Relaxed structures from a DFT study of CF adsorbed on Cu(111)

They can include metastable forms and reference structures, such as a clean host or a free molecule. Learned potentials proposed many of the starting structures, and made any amorphous part.

A slab (CCu64F), relaxed in rev-vdW-DF2 with the first 32 atoms held:
66
Lattice="10.2041 0 0 -5.102 8.837 0 0 0 22.5" pbc="T T F"
Cu 1.276 0.736 6
Cu 3.826 0.736 6
Cu 6.378 0.736 6
Cu 8.929 0.736 6
Cu 0 2.946 6
Cu 2.551 2.946 6
Cu 5.102 2.946 6
Cu 7.653 2.946 6
Cu -1.276 5.155 6
Cu 1.275 5.155 6
Cu 3.826 5.155 6
Cu 6.378 5.155 6
Cu -2.551 7.364 6
Cu 0 7.364 6
Cu 2.551 7.364 6
Cu 5.102 7.364 6
Cu 0 0 8.083
Cu 2.551 0 8.083
Cu 5.102 0 8.083
Cu 7.653 0 8.083
Cu -1.276 2.209 8.083
Cu 1.275 2.209 8.083
Cu 3.826 2.209 8.083
Cu 6.378 2.209 8.083
Cu -2.551 4.418 8.083
Cu 0 4.418 8.083
Cu 2.551 4.418 8.083
Cu 5.102 4.418 8.083
Cu -3.827 6.628 8.083
Cu -1.276 6.628 8.083
Cu 1.276 6.628 8.083
Cu 3.826 6.628 8.083
Cu 5.068 1.493 10.15
Cu -1.3 3.7 10.148
Cu 3.788 3.704 10.149
Cu 6.343 3.702 10.15
Cu -2.582 5.911 10.144
Cu -3.854 8.116 10.139
Cu -1.308 8.117 10.144
Cu 1.248 8.113 10.148
Cu -0.028 1.489 10.153
Cu 2.515 1.504 10.168
Cu 7.623 1.49 10.155
Cu 1.255 3.7 10.153
Cu -0.011 5.898 10.168
Cu 2.525 5.9 10.153
Cu 5.057 5.907 10.168
Cu 3.799 8.117 10.153
Cu 1.23 0.738 12.208
Cu 3.791 0.745 12.21
Cu 6.338 0.759 12.214
Cu 8.884 0.762 12.213
Cu -0.057 2.954 12.207
Cu 5.071 2.963 12.207
Cu 7.614 2.969 12.214
Cu -1.326 5.181 12.21
Cu 6.352 5.182 12.21
Cu -2.59 7.386 12.217
Cu -0.048 7.395 12.21
Cu 2.515 7.409 12.207
Cu 5.078 7.403 12.208
Cu 2.496 2.906 12.292
Cu 1.203 5.197 12.301
Cu 3.833 5.222 12.292
C 2.54 4.425 13.464
F 2.53 4.43 14.791

A slab (CCu64F), relaxed in rev-vdW-DF2 with the first 32 atoms held:
66
Lattice="10.2041 0 0 -5.102 8.837 0 0 0 22.5" pbc="T T F"
Cu 1.276 0.736 6
Cu 3.826 0.736 6
Cu 6.378 0.736 6
Cu 8.929 0.736 6
Cu 0 2.946 6
Cu 2.551 2.946 6
Cu 5.102 2.946 6
Cu 7.653 2.946 6
Cu -1.276 5.155 6
Cu 1.275 5.155 6
Cu 3.826 5.155 6
Cu 6.378 5.155 6
Cu -2.551 7.364 6
Cu 0 7.364 6
Cu 2.551 7.364 6
Cu 5.102 7.364 6
Cu 0 0 8.083
Cu 2.551 0 8.083
Cu 5.102 0 8.083
Cu 7.653 0 8.083
Cu -1.276 2.209 8.083
Cu 1.275 2.209 8.083
Cu 3.826 2.209 8.083
Cu 6.378 2.209 8.083
Cu -2.551 4.418 8.083
Cu 0 4.418 8.083
Cu 2.551 4.418 8.083
Cu 5.102 4.418 8.083
Cu -3.827 6.628 8.083
Cu -1.276 6.628 8.083
Cu 1.276 6.628 8.083
Cu 3.826 6.628 8.083
Cu 2.522 1.494 10.146
Cu 7.624 1.489 10.123
Cu 1.24 3.697 10.145
Cu 3.805 3.694 10.148
Cu -0.025 5.906 10.149
Cu 2.521 5.914 10.145
Cu 5.07 5.905 10.146
Cu -0.043 1.484 10.162
Cu 5.09 1.48 10.165
Cu -1.314 3.695 10.168
Cu 6.365 3.689 10.165
Cu -2.579 5.909 10.153
Cu -3.857 8.118 10.151
Cu -1.305 8.116 10.153
Cu 1.245 8.127 10.168
Cu 3.795 8.132 10.162
Cu 1.247 0.755 12.209
Cu 3.772 0.755 12.211
Cu -0.017 2.985 12.21
Cu 2.512 2.968 12.209
Cu 5.05 2.975 12.215
Cu -1.31 5.199 12.208
Cu 1.241 5.175 12.207
Cu 3.788 5.178 12.209
Cu 6.334 5.193 12.211
Cu -2.592 7.388 12.225
Cu -0.055 7.371 12.208
Cu 2.508 7.359 12.21
Cu 5.072 7.38 12.209
Cu 6.287 0.711 12.306
Cu 8.918 0.743 12.289
Cu 7.629 3.037 12.305
C 7.585 1.512 13.464
F 7.604 1.503 14.79
